Relaxed structures from a DFT study of an O vacancy in amorphous In-Ga oxide (In:Ga = 1:5)

They can include metastable forms and reference structures, such as a clean host or a free molecule. Learned potentials proposed many of the starting structures, and made any amorphous part.

A periodic cell (Ga60In12O107, charge +2), relaxed in r2SCAN:
179
Lattice="12.9709 0 0 0 12.9709 0 0 0 12.9709" pbc="T T T"
O 8.392 0.295 0.029
O 5.823 1.761 0.03
Ga 0.23 3.254 0.148
O 5.819 10.972 0.077
Ga 11.979 7.741 0.218
O 7.53 8.255 0.19
O 9.226 10.744 0.232
Ga 6.526 12.831 0.157
O 12.866 6.142 0.286
O 12.898 9.327 0.286
Ga 3.975 1.227 0.381
O 6.234 5.288 0.44
O 2.402 7.582 0.374
Ga 9.057 1.971 0.555
Ga 4.657 6.276 0.555
O 0.081 11.817 0.576
O 1.718 4.22 0.733
O 10.24 5.321 0.719
O 2.903 12.806 0.734
Ga 1.165 0.305 0.871
O 7.937 3.369 1.001
In 5.866 3.402 1.479
O 12.114 3.556 1.56
Ga 4.951 11.021 1.704
O 5.485 12.81 1.824
O 3.862 2.324 1.91
Ga 11.903 5.416 1.86
Ga 0.04 10.417 1.914
O 11.385 7.437 1.972
Ga 9.598 10.824 2.03
O 4.272 4.954 2.147
O 4.944 7.437 2.074
O 0.422 1.237 2.249
Ga 2.765 3.791 2.221
O 9.85 1.929 2.252
In 8.983 4.638 2.258
In 2.714 8.236 2.331
In 6.911 8.328 2.257
O 3.439 10.201 2.428
Ga 11.732 2.053 2.607
O 8.867 9.229 2.572
O 11.298 10.547 2.695
O 6.222 10.227 2.836
O 8.408 6.716 2.887
O 0.805 8.953 2.909
Ga 9.927 7.806 3.031
O 8.661 12.087 3.003
O 0.345 5.951 3.059
O 0.974 11.587 3.106
O 6.24 2.455 3.285
O 11.341 0.329 3.466
In 4.892 0.919 3.546
O 10.654 5.176 3.46
Ga 4.704 6.282 3.615
Ga 12.717 7.605 3.637
Ga 9.575 0.577 3.763
O 2.951 6.833 3.82
Ga 2.569 11.066 3.838
Ga 0.132 0.06 3.912
Ga 7.243 11.264 3.95
O 2.107 3.889 3.978
O 7.862 4.5 4.133
O 12.046 2.772 4.346
O 6.249 7.466 4.389
O 11.113 8.192 4.41
O 3.564 12.484 4.363
Ga 1.572 5.684 4.527
Ga 7.623 6.237 4.584
Ga 7.22 2.91 4.72
O 1.297 1.162 4.772
O 8.717 1.796 4.844
In 11.389 10.254 4.801
O 6.365 12.68 4.761
Ga 11.268 4.315 4.933
O 3.945 2.054 5.107
O 5.012 5.146 5.052
Ga 0.793 2.88 5.194
O 0.67 7.186 5.311
O 7.842 10.226 5.344
Ga 3.79 3.8 5.529
O 2.214 10.269 5.485
O 12.448 11.924 5.48
O 12.946 4.713 5.686
O 9.604 12.527 5.723
Ga 2.882 0.64 5.754
O 8.415 6.813 6.102
O 2.53 5.169 6.174
In 6.799 8.701 6.342
Ga 8.158 0.887 6.399
O 6.718 2.253 6.386
Ga 5.772 12.107 6.44
Ga 1.459 8.366 6.482
O 10.304 9.898 6.527
O 5.276 10.311 6.528
O 10.238 4.265 6.567
O 3.3 8.144 6.629
O 12.886 9.471 6.558
Ga 0.857 11.178 6.825
Ga 11.151 12.691 6.816
O 1.575 2.62 6.929
Ga 3.547 9.97 6.855
Ga 8.776 10.99 6.893
In 4.19 6.276 6.97
O 11.336 6.859 7.025
O 1.808 12.743 6.956
O 4.351 0.083 7.054
O 11.71 1.504 7.086
Ga 12.96 5.937 7.116
Ga 9.713 6.028 7.123
O 7.384 12.416 7.331
O 4.401 3.86 7.384
Ga 11.385 8.673 7.378
O 5.957 7.192 7.519
Ga 10.488 2.727 7.665
O 9.011 1.593 7.901
Ga 5.861 2.88 7.915
O 0.922 7.322 7.99
O 7.862 9.7 7.976
O 2.138 10.229 8.045
O 12.538 12.013 8.03
In 0.626 1.053 8.114
In 2.286 4.087 8.233
O 9.922 11.958 8.254
O 7.23 4.064 8.602
O 0.139 4.755 8.558
In 7.132 6.175 8.817
O 9.152 6.575 8.795
Ga 3.946 0.241 8.856
O 3.294 5.869 8.853
O 5.192 1.652 9.173
O 11.135 8.866 9.19
Ga 8.855 0.269 9.343
O 2.324 0.86 9.431
O 10.337 3.209 9.46
Ga 2.03 7.03 9.46
In 11.497 10.991 9.467
O 4 11.527 9.635
Ga 7.705 10.088 9.73
Ga 8.474 3.273 9.792
Ga 2.406 10.451 9.943
O 12.899 1.738 9.972
Ga 10.155 7.561 10.194
O 2.664 8.534 10.243
O 7.743 1.661 10.281
O 2.221 3.628 10.27
Ga 12.667 5.173 10.299
O 0.625 10.793 10.45
O 8.307 11.706 10.406
O 10.274 0.469 10.614
O 6.093 9.705 10.583
O 10.992 5.908 10.68
O 8.594 8.718 10.687
Ga 1.701 1.869 10.844
Ga 11.271 2.071 10.764
O 6.597 6.533 10.758
Ga 5.948 1.72 10.924
O 1.09 6.257 10.887
O 5.609 3.686 11.021
O 8.524 4.499 11.205
Ga 3.757 3.875 11.292
Ga 4.965 11.127 11.283
O 5.695 12.873 11.396
O 11.063 11.052 11.457
O 12.288 3.868 11.58
Ga 6.455 8.188 11.622
Ga 6.821 4.953 11.725
O 3.431 2.097 11.821
O 3.281 10.408 11.819
Ga 9.508 12.122 11.839
Ga 10.323 4.609 12.004
Ga 3.251 8.594 11.996
O 10.56 8.07 12.099
Ga 12.797 10.763 12.076
O 10.244 2.653 12.272
O 3.519 5.418 12.265
O 4.853 7.84 12.429
O 0.785 1.611 12.501
Ga 9.066 9.036 12.508
Ga 1.683 5.927 12.691

A periodic cell (Ga60In12O107, charge +2), relaxed in HSE06:
179
Lattice="12.9709 0 0 0 12.9709 0 0 0 12.9709" pbc="T T T"
O 8.379 0.299 0.022
O 5.814 1.772 0.03
O 5.809 10.998 0.08
Ga 0.227 3.26 0.154
Ga 11.961 7.737 0.224
O 7.523 8.263 0.184
O 9.245 10.743 0.223
Ga 6.514 12.849 0.157
O 12.865 6.151 0.294
O 12.857 9.331 0.29
Ga 3.965 1.249 0.378
O 6.234 5.247 0.416
O 2.41 7.589 0.37
Ga 9.069 1.965 0.556
Ga 4.673 6.255 0.556
O 0.105 11.804 0.573
O 1.708 4.232 0.747
O 10.241 5.317 0.72
O 2.902 12.827 0.73
Ga 1.163 0.307 0.86
O 7.962 3.345 1.081
In 5.88 3.386 1.484
O 12.111 3.547 1.566
Ga 4.963 11.031 1.713
O 5.487 12.818 1.835
O 3.863 2.339 1.905
Ga 11.905 5.407 1.865
Ga 0.032 10.419 1.914
O 11.377 7.428 1.974
Ga 9.599 10.815 2.022
O 4.29 4.956 2.145
O 4.97 7.427 2.06
O 0.408 1.203 2.25
O 9.898 1.822 2.212
Ga 2.777 3.807 2.219
In 8.972 4.694 2.257
In 2.72 8.247 2.316
In 6.918 8.329 2.255
O 3.459 10.198 2.446
O 8.873 9.219 2.549
Ga 11.748 2.043 2.626
O 11.295 10.571 2.705
O 6.241 10.225 2.822
O 8.412 6.729 2.91
O 0.811 8.947 2.875
Ga 9.935 7.814 3.038
O 8.671 12.063 3.015
O 0.33 5.948 3.071
O 0.967 11.569 3.127
O 6.209 2.464 3.301
O 10.649 5.165 3.458
O 11.359 0.359 3.567
In 4.883 0.919 3.551
Ga 4.705 6.29 3.607
Ga 12.729 7.613 3.627
Ga 9.58 0.566 3.735
O 2.951 6.836 3.785
Ga 2.57 11.064 3.843
Ga 0.148 0.053 3.931
O 2.111 3.904 3.971
Ga 7.243 11.257 3.955
O 7.848 4.504 4.126
O 12.077 2.803 4.343
O 6.25 7.468 4.388
O 11.131 8.217 4.396
O 3.549 12.496 4.354
Ga 1.577 5.697 4.526
Ga 7.61 6.233 4.6
Ga 7.229 2.903 4.709
O 1.304 1.171 4.774
O 8.7 1.762 4.818
In 11.391 10.268 4.805
O 6.34 12.657 4.753
Ga 11.289 4.331 4.932
O 3.938 2.06 5.116
O 5.005 5.166 5.051
Ga 0.814 2.892 5.187
O 0.686 7.21 5.287
O 7.83 10.217 5.35
Ga 3.805 3.809 5.531
O 2.218 10.276 5.492
O 12.456 11.906 5.503
O 12.955 4.74 5.692
O 9.602 12.512 5.747
Ga 2.88 0.638 5.754
O 8.408 6.779 6.119
O 2.542 5.172 6.165
Ga 8.168 0.879 6.394
O 6.739 2.264 6.385
In 6.781 8.716 6.354
Ga 5.77 12.102 6.441
Ga 1.453 8.364 6.483
O 10.305 9.893 6.517
O 5.268 10.309 6.538
O 10.26 4.262 6.568
O 3.29 8.146 6.632
O 12.893 9.472 6.583
Ga 0.859 11.181 6.844
Ga 11.154 12.682 6.827
O 1.552 2.639 6.937
Ga 3.54 9.968 6.853
Ga 8.78 10.99 6.89
In 4.181 6.285 6.969
O 11.336 6.862 7.021
O 1.793 12.758 6.955
O 4.34 0.062 7.055
O 11.708 1.492 7.102
Ga 12.95 5.931 7.136
Ga 9.722 6.019 7.126
O 7.382 12.415 7.315
O 4.408 3.865 7.381
Ga 11.384 8.675 7.372
O 5.958 7.184 7.504
Ga 10.489 2.72 7.662
O 9.02 1.582 7.892
Ga 5.865 2.883 7.907
O 0.923 7.313 7.984
O 7.852 9.709 7.975
O 12.54 12.012 8.047
In 0.622 1.061 8.116
O 2.151 10.243 8.052
In 2.288 4.091 8.225
O 9.93 11.946 8.266
O 7.227 4.071 8.606
O 0.143 4.767 8.577
O 3.28 5.871 8.836
In 7.141 6.178 8.793
O 9.155 6.565 8.795
Ga 3.933 0.241 8.852
O 5.188 1.648 9.155
O 11.13 8.863 9.184
Ga 8.865 0.267 9.338
O 2.316 0.87 9.427
O 10.327 3.203 9.452
Ga 2.021 7.024 9.46
In 11.506 10.975 9.465
Ga 7.704 10.092 9.729
O 3.987 11.54 9.654
Ga 8.47 3.273 9.791
O 12.892 1.74 9.975
Ga 2.407 10.442 9.952
Ga 10.152 7.562 10.194
O 2.662 8.523 10.239
O 7.733 1.662 10.256
O 2.231 3.624 10.251
Ga 12.664 5.176 10.315
O 8.306 11.709 10.399
O 0.628 10.77 10.461
O 10.254 0.486 10.624
O 6.1 9.712 10.594
O 10.986 5.905 10.686
O 6.612 6.534 10.731
O 8.593 8.722 10.683
Ga 1.692 1.877 10.838
Ga 11.262 2.075 10.76
Ga 5.946 1.716 10.901
O 1.094 6.251 10.894
O 5.593 3.678 11.001
O 8.509 4.482 11.214
Ga 3.748 3.875 11.289
Ga 4.963 11.133 11.287
O 11.071 11.083 11.442
O 5.685 12.886 11.4
O 12.288 3.871 11.588
Ga 6.457 8.182 11.612
Ga 6.8 4.95 11.689
O 3.414 2.11 11.824
O 3.295 10.384 11.815
Ga 9.498 12.127 11.832
Ga 10.313 4.609 12.005
Ga 3.266 8.575 11.983
O 10.548 8.067 12.098
Ga 12.788 10.758 12.078
O 10.237 2.663 12.265
O 3.514 5.404 12.28
O 4.858 7.804 12.407
O 0.786 1.623 12.503
Ga 9.059 9.038 12.502
Ga 1.681 5.933 12.702

A periodic cell (Ga60In12O107, charge +2), relaxed in r2SCAN:
179
Lattice="12.9709 0 0 0 12.9709 0 0 0 12.9709" pbc="T T T"
O 8.415 0.286 0.031
O 5.853 1.774 0.024
O 5.821 10.971 0.082
Ga 11.991 7.796 0.219
O 7.525 8.24 0.176
O 9.194 10.727 0.165
Ga 6.551 12.834 0.158
Ga 3.995 1.248 0.343
Ga 0.241 3.043 0.334
O 12.859 6.193 0.285
O 12.9 9.385 0.305
O 6.233 5.279 0.429
O 2.404 7.547 0.382
Ga 9.073 1.96 0.584
Ga 4.644 6.262 0.561
O 0.063 11.874 0.582
O 10.194 5.447 0.698
O 2.943 12.821 0.749
Ga 1.2 0.322 0.817
O 1.668 4.195 0.767
O 7.972 3.365 1.057
In 5.886 3.41 1.47
O 11.941 3.662 1.537
Ga 4.953 11.033 1.707
O 0.454 1.659 1.841
O 5.529 12.811 1.823
O 3.885 2.339 1.883
Ga 11.913 5.5 1.85
Ga 0.015 10.494 1.939
Ga 9.566 10.817 1.946
O 11.388 7.51 1.973
O 4.267 4.965 2.148
O 4.958 7.44 2.068
Ga 2.766 3.79 2.212
In 9.005 4.705 2.239
In 6.91 8.335 2.245
O 9.882 1.843 2.267
In 2.684 8.255 2.324
O 3.436 10.215 2.416
Ga 11.764 2.116 2.611
O 8.868 9.234 2.557
O 11.255 10.648 2.672
O 6.228 10.232 2.835
O 8.378 6.734 2.899
O 0.81 9.049 2.914
Ga 9.921 7.797 3.04
O 1 11.731 3.049
O 8.687 12.077 2.98
O 0.336 6.049 3.064
O 6.251 2.466 3.28
O 11.484 0.396 3.45
In 4.894 0.933 3.509
O 10.645 5.297 3.483
Ga 4.697 6.302 3.606
Ga 9.663 0.528 3.746
Ga 12.709 7.721 3.67
O 2.956 6.87 3.823
Ga 2.555 11.089 3.814
Ga 7.263 11.268 3.935
O 2.104 3.936 3.964
O 7.934 4.488 4.148
Ga 0.108 12.91 4.166
O 12.052 2.847 4.329
O 3.583 12.494 4.34
O 6.249 7.475 4.405
O 11.079 8.301 4.407
Ga 1.557 5.741 4.527
O 1.316 1.214 4.579
Ga 7.602 6.217 4.596
Ga 7.282 2.891 4.679
O 6.368 12.685 4.73
In 10.98 10.406 4.769
O 8.726 1.68 4.861
Ga 11.285 4.394 4.919
O 5.04 5.159 5.031
O 3.947 2.073 5.074
Ga 0.814 2.915 5.122
O 0.67 7.252 5.291
O 7.887 10.206 5.316
Ga 3.811 3.822 5.502
O 2.21 10.294 5.462
O 12.433 11.775 5.511
O 9.783 12.293 5.561
Ga 2.869 0.669 5.695
O 12.967 4.756 5.684
O 8.402 6.789 6.116
O 2.554 5.188 6.159
In 6.792 8.692 6.308
Ga 8.043 0.923 6.414
O 6.712 2.298 6.362
O 5.273 10.291 6.449
Ga 5.733 12.086 6.376
O 10.253 4.256 6.552
Ga 1.444 8.308 6.556
O 10.267 9.815 6.611
O 3.28 8.151 6.678
O 1.591 2.618 6.842
O 12.952 9.438 6.768
Ga 3.54 9.981 6.803
Ga 0.861 11.134 6.85
O 1.687 12.783 6.785
Ga 8.758 10.952 6.919
Ga 11.144 12.649 6.853
O 4.303 0.032 7.024
O 11.691 1.473 7.009
In 4.195 6.287 6.98
O 11.343 6.82 7.015
Ga 9.71 6.006 7.123
Ga 12.926 5.856 7.194
O 7.379 12.387 7.244
O 4.412 3.86 7.361
Ga 11.412 8.629 7.388
O 5.958 7.199 7.517
Ga 10.492 2.706 7.636
O 9.034 1.534 7.85
Ga 5.878 2.917 7.922
O 0.943 7.205 8.022
O 7.794 9.707 7.977
In 0.614 1.071 8.051
O 2.216 10.326 8.057
O 12.545 12.019 8.05
In 2.305 4.067 8.19
O 9.913 11.948 8.231
O 7.257 4.076 8.593
O 0.128 4.652 8.587
Ga 3.974 0.241 8.838
In 7.148 6.194 8.808
O 9.174 6.549 8.803
O 3.329 5.838 8.865
O 5.232 1.637 9.139
O 11.162 8.818 9.21
O 2.335 0.88 9.326
Ga 8.897 0.29 9.352
O 10.333 3.187 9.427
Ga 2.053 6.968 9.502
In 11.537 10.929 9.458
Ga 7.705 10.082 9.739
O 4.022 11.562 9.677
Ga 8.495 3.301 9.817
O 12.9 1.803 9.868
Ga 2.433 10.453 9.954
O 2.261 3.617 10.219
Ga 10.188 7.516 10.203
O 2.635 8.513 10.248
O 7.76 1.672 10.251
Ga 12.689 5.071 10.348
O 8.33 11.712 10.38
O 0.648 10.795 10.457
O 10.306 0.492 10.612
O 6.098 9.708 10.598
O 11.023 5.859 10.693
O 6.58 6.534 10.74
O 8.596 8.691 10.659
Ga 1.713 1.872 10.755
Ga 11.315 2.107 10.773
Ga 5.963 1.719 10.91
O 1.107 6.178 10.904
O 5.629 3.687 10.987
O 8.532 4.521 11.217
Ga 3.776 3.869 11.262
Ga 4.977 11.132 11.301
O 11.083 11.069 11.441
O 5.736 12.875 11.398
Ga 6.437 8.178 11.619
O 12.299 3.788 11.65
Ga 6.822 4.963 11.71
O 3.485 2.073 11.753
O 3.289 10.387 11.817
Ga 9.527 12.132 11.815
Ga 3.233 8.572 12
Ga 10.352 4.602 12.054
O 10.58 8.081 12.077
Ga 12.813 10.806 12.082
O 0.822 1.528 12.339
O 10.203 2.655 12.264
O 3.508 5.368 12.293
O 4.837 7.813 12.417
Ga 9.058 9.005 12.471
Ga 1.66 5.871 12.717

A periodic cell (Ga60In12O107, charge +2), relaxed in HSE06:
179
Lattice="12.9709 0 0 0 12.9709 0 0 0 12.9709" pbc="T T T"
O 8.405 0.291 0.028
O 5.843 1.781 0.023
O 5.814 10.996 0.082
Ga 11.975 7.793 0.224
O 7.521 8.253 0.169
O 9.221 10.728 0.161
Ga 6.539 12.851 0.157
Ga 3.986 1.264 0.342
Ga 0.238 3.048 0.342
O 12.86 6.203 0.294
O 12.861 9.39 0.31
O 6.23 5.241 0.406
O 2.414 7.554 0.381
Ga 9.084 1.955 0.593
Ga 4.659 6.243 0.561
O 0.081 11.865 0.58
O 10.194 5.436 0.702
O 2.934 12.841 0.735
Ga 1.193 0.33 0.795
O 1.661 4.202 0.78
O 7.99 3.345 1.122
In 5.899 3.394 1.473
O 11.941 3.658 1.547
Ga 4.965 11.038 1.712
O 0.44 1.65 1.829
O 5.517 12.818 1.825
O 3.885 2.349 1.88
Ga 11.912 5.495 1.855
Ga 0.007 10.499 1.941
Ga 9.567 10.814 1.946
O 11.38 7.498 1.975
O 4.282 4.964 2.145
O 4.989 7.426 2.057
O 9.914 1.78 2.249
Ga 2.777 3.802 2.211
In 9.001 4.735 2.244
In 6.92 8.332 2.243
In 2.684 8.266 2.312
O 3.453 10.212 2.431
O 8.874 9.227 2.535
Ga 11.773 2.108 2.623
O 11.251 10.663 2.682
O 6.246 10.227 2.818
O 8.386 6.743 2.916
O 0.812 9.042 2.885
Ga 9.927 7.809 3.044
O 8.691 12.061 2.991
O 0.321 6.046 3.075
O 0.991 11.716 3.07
O 6.224 2.471 3.292
O 11.496 0.411 3.505
In 4.883 0.934 3.511
O 10.64 5.282 3.486
Ga 4.698 6.306 3.597
Ga 9.67 0.511 3.744
Ga 12.715 7.725 3.66
O 2.956 6.872 3.787
Ga 2.556 11.09 3.816
Ga 7.261 11.262 3.937
O 2.109 3.946 3.96
O 7.914 4.491 4.138
Ga 0.12 12.903 4.19
O 12.075 2.863 4.331
O 3.568 12.507 4.33
O 6.257 7.479 4.41
O 11.093 8.324 4.391
Ga 1.56 5.752 4.524
O 1.317 1.216 4.592
Ga 7.599 6.217 4.606
Ga 7.285 2.886 4.666
O 6.337 12.662 4.716
O 8.707 1.652 4.849
In 10.993 10.418 4.775
Ga 11.302 4.4 4.92
O 5.027 5.176 5.029
O 3.938 2.078 5.082
Ga 0.832 2.923 5.12
O 0.686 7.274 5.269
O 7.871 10.2 5.318
Ga 3.817 3.831 5.502
O 2.215 10.305 5.467
O 12.444 11.765 5.528
O 9.801 12.268 5.563
Ga 2.87 0.665 5.696
O 0.001 4.778 5.688
O 8.399 6.757 6.13
O 2.56 5.193 6.151
In 6.776 8.702 6.313
Ga 8.037 0.938 6.423
O 6.724 2.318 6.363
Ga 5.732 12.079 6.372
O 5.266 10.288 6.459
O 10.274 4.253 6.557
Ga 1.437 8.301 6.561
O 10.269 9.805 6.6
O 3.27 8.151 6.677
O 12.964 9.439 6.799
Ga 3.534 9.976 6.801
O 1.681 12.794 6.79
O 1.568 2.638 6.854
Ga 8.765 10.949 6.909
Ga 0.871 11.137 6.868
Ga 11.149 12.638 6.864
O 4.303 0.02 7.025
O 11.69 1.459 7.025
In 4.186 6.294 6.98
O 11.344 6.823 7.018
Ga 9.718 5.999 7.127
Ga 12.916 5.848 7.21
O 7.384 12.389 7.215
O 4.412 3.869 7.358
Ga 11.413 8.631 7.386
O 5.959 7.19 7.502
Ga 10.498 2.7 7.637
O 9.043 1.528 7.847
Ga 5.873 2.926 7.92
O 0.941 7.195 8.018
O 7.787 9.718 7.972
In 0.612 1.076 8.053
O 2.23 10.335 8.064
O 12.549 12.014 8.063
In 2.305 4.074 8.183
O 9.92 11.94 8.233
O 7.25 4.084 8.6
O 0.13 4.663 8.605
Ga 3.963 0.241 8.835
O 3.313 5.843 8.848
In 7.155 6.198 8.788
O 9.175 6.541 8.803
O 5.225 1.638 9.125
O 11.158 8.819 9.206
O 2.329 0.885 9.324
Ga 8.908 0.288 9.35
O 10.326 3.182 9.423
Ga 2.041 6.962 9.503
In 11.551 10.915 9.458
Ga 7.708 10.086 9.735
O 4.011 11.574 9.692
Ga 8.491 3.299 9.814
O 12.893 1.803 9.867
Ga 2.436 10.445 9.963
O 7.752 1.672 10.227
O 2.275 3.613 10.2
Ga 10.186 7.519 10.204
O 2.63 8.501 10.248
Ga 12.681 5.074 10.361
O 8.333 11.715 10.373
O 0.652 10.774 10.47
O 10.291 0.507 10.622
O 6.107 9.713 10.604
Ga 1.706 1.882 10.748
O 11.015 5.86 10.7
O 6.601 6.535 10.72
O 8.6 8.701 10.655
Ga 11.31 2.112 10.773
Ga 5.962 1.717 10.891
O 1.109 6.169 10.911
O 5.615 3.68 10.972
O 8.52 4.5 11.224
Ga 3.769 3.868 11.263
Ga 4.979 11.138 11.301
O 11.091 11.098 11.425
O 5.729 12.887 11.399
Ga 6.44 8.174 11.61
O 12.29 3.789 11.654
Ga 6.807 4.958 11.68
O 3.468 2.085 11.759
O 3.307 10.364 11.809
Ga 9.521 12.137 11.81
Ga 3.248 8.553 11.988
Ga 10.342 4.598 12.057
O 10.569 8.08 12.078
Ga 12.803 10.802 12.085
O 0.817 1.545 12.333
O 10.199 2.658 12.268
O 3.503 5.357 12.305
O 4.844 7.78 12.398
Ga 9.054 9.012 12.466
Ga 1.659 5.876 12.727

A periodic cell (Ga60In12O107, charge +2), relaxed in r2SCAN:
179
Lattice="12.9709 0 0 0 12.9709 0 0 0 12.9709" pbc="T T T"
O 8.401 0.296 0.008
O 5.867 1.765 0
O 5.823 10.997 0.068
Ga 6.537 12.843 0.127
Ga 0.234 3.286 0.161
Ga 11.989 7.755 0.214
O 7.544 8.27 0.182
O 9.238 10.75 0.225
O 12.876 6.156 0.287
O 12.904 9.344 0.28
Ga 4.017 1.205 0.403
O 6.296 5.315 0.423
O 2.391 7.615 0.352
Ga 4.706 6.292 0.548
Ga 9.069 1.965 0.553
O 0.082 11.832 0.578
O 1.734 4.256 0.704
O 10.244 5.324 0.699
O 2.902 12.808 0.738
Ga 1.171 0.315 0.897
O 7.955 3.363 1.009
In 5.89 3.409 1.46
O 12.129 3.559 1.592
Ga 4.933 11.06 1.686
Ga 11.889 5.424 1.844
O 5.442 12.859 1.792
O 3.901 2.359 1.877
Ga 0.029 10.415 1.911
O 11.38 7.444 1.962
Ga 9.588 10.836 2.027
O 4.35 5.008 2.089
O 4.938 7.488 2.061
O 9.866 1.89 2.231
Ga 2.837 3.854 2.154
In 8.947 4.697 2.226
In 6.902 8.364 2.245
O 0.441 1.241 2.292
In 2.71 8.263 2.309
O 3.432 10.229 2.42
Ga 11.732 2.046 2.624
O 8.858 9.244 2.579
O 11.286 10.522 2.682
O 6.211 10.266 2.814
O 8.388 6.741 2.872
O 0.787 8.938 2.917
Ga 9.923 7.818 3.024
O 8.65 12.097 3
O 0.306 5.917 3.081
O 0.959 11.575 3.112
O 6.212 2.479 3.29
O 11.346 0.269 3.427
O 10.616 5.227 3.435
In 4.859 0.945 3.559
Ga 4.686 6.325 3.603
Ga 12.709 7.583 3.648
Ga 9.59 0.583 3.745
O 2.927 6.873 3.806
Ga 2.566 11.077 3.837
Ga 0.141 0.067 3.897
O 2.337 4.008 3.897
Ga 7.23 11.281 3.946
O 7.853 4.519 4.129
O 3.451 12.568 4.339
O 11.775 2.696 4.413
O 6.239 7.491 4.38
O 11.109 8.188 4.41
Ga 1.583 5.629 4.482
Ga 7.607 6.258 4.574
Ga 7.21 2.923 4.713
O 6.306 12.671 4.744
O 8.686 1.78 4.812
In 11.385 10.259 4.783
O 1.14 1.232 4.895
Ga 11.16 4.337 4.902
O 4.948 5.184 5.046
O 3.927 2.054 5.142
O 0.632 7.083 5.342
O 7.842 10.245 5.336
Ga 3.665 3.824 5.398
O 2.223 10.267 5.473
O 12.459 11.916 5.484
Ga 0.24 2.602 5.725
O 9.636 12.546 5.713
Ga 2.811 0.702 5.772
O 12.83 4.554 5.756
O 8.408 6.846 6.086
O 2.429 5.148 6.202
In 6.791 8.713 6.334
Ga 8.165 0.904 6.387
O 6.734 2.267 6.389
Ga 5.755 12.117 6.444
Ga 1.45 8.306 6.476
O 12.898 9.443 6.522
O 10.318 9.905 6.521
O 5.264 10.314 6.521
O 10.149 4.276 6.56
O 3.285 8.116 6.614
Ga 0.872 11.149 6.793
Ga 11.18 12.708 6.792
In 4.177 6.227 6.941
Ga 3.54 9.942 6.85
Ga 8.787 11 6.878
O 11.813 1.602 7.01
O 11.333 6.836 7.017
O 1.824 12.711 6.984
O 4.347 0.103 7.064
O 1.515 2.517 7.133
Ga 12.968 5.902 7.088
Ga 9.691 6.048 7.121
O 4.362 3.872 7.331
Ga 11.392 8.653 7.349
O 7.392 12.428 7.303
O 5.933 7.196 7.494
Ga 10.499 2.765 7.654
O 9.084 1.573 7.865
Ga 5.815 2.898 7.879
O 0.902 7.306 7.997
O 7.869 9.713 7.962
O 2.128 10.208 8.038
O 12.533 12.012 8.025
In 2.296 4.082 8.248
O 9.941 11.971 8.239
In 0.687 0.905 8.296
O 7.211 4.071 8.586
O 0.137 4.746 8.562
In 7.107 6.183 8.791
O 9.131 6.587 8.791
Ga 3.976 0.218 8.872
O 3.302 5.87 8.852
O 5.164 1.681 9.169
O 11.138 8.855 9.164
Ga 8.871 0.272 9.331
Ga 2.037 7.033 9.448
O 10.347 3.205 9.453
In 11.487 10.964 9.455
O 2.358 0.727 9.589
O 4.046 11.475 9.59
Ga 7.717 10.091 9.717
Ga 8.469 3.284 9.763
Ga 2.418 10.45 9.929
O 12.915 1.707 10.049
O 7.744 1.662 10.228
Ga 10.154 7.561 10.181
O 2.672 8.536 10.232
O 2.244 3.604 10.285
Ga 12.672 5.181 10.294
O 0.632 10.8 10.436
O 8.324 11.707 10.391
O 10.277 0.475 10.609
O 6.113 9.709 10.579
O 10.992 5.91 10.662
O 6.612 6.547 10.74
O 8.612 8.728 10.678
Ga 11.271 2.072 10.78
Ga 5.954 1.734 10.906
Ga 1.75 1.863 10.915
O 1.101 6.256 10.88
O 5.623 3.7 11.014
O 8.534 4.493 11.185
Ga 3.775 3.889 11.306
Ga 4.978 11.126 11.262
O 11.076 11.057 11.447
O 5.696 12.879 11.363
O 12.289 3.882 11.587
Ga 6.474 8.195 11.614
Ga 6.837 4.968 11.7
O 3.292 10.419 11.805
Ga 9.519 12.123 11.83
O 3.465 2.115 11.863
Ga 10.328 4.612 11.985
Ga 3.265 8.603 11.983
O 10.575 8.076 12.086
Ga 12.814 10.785 12.07
O 10.25 2.659 12.273
O 3.548 5.446 12.257
O 4.87 7.858 12.421
Ga 9.084 9.043 12.499
O 0.807 1.64 12.552
Ga 1.698 5.951 12.677
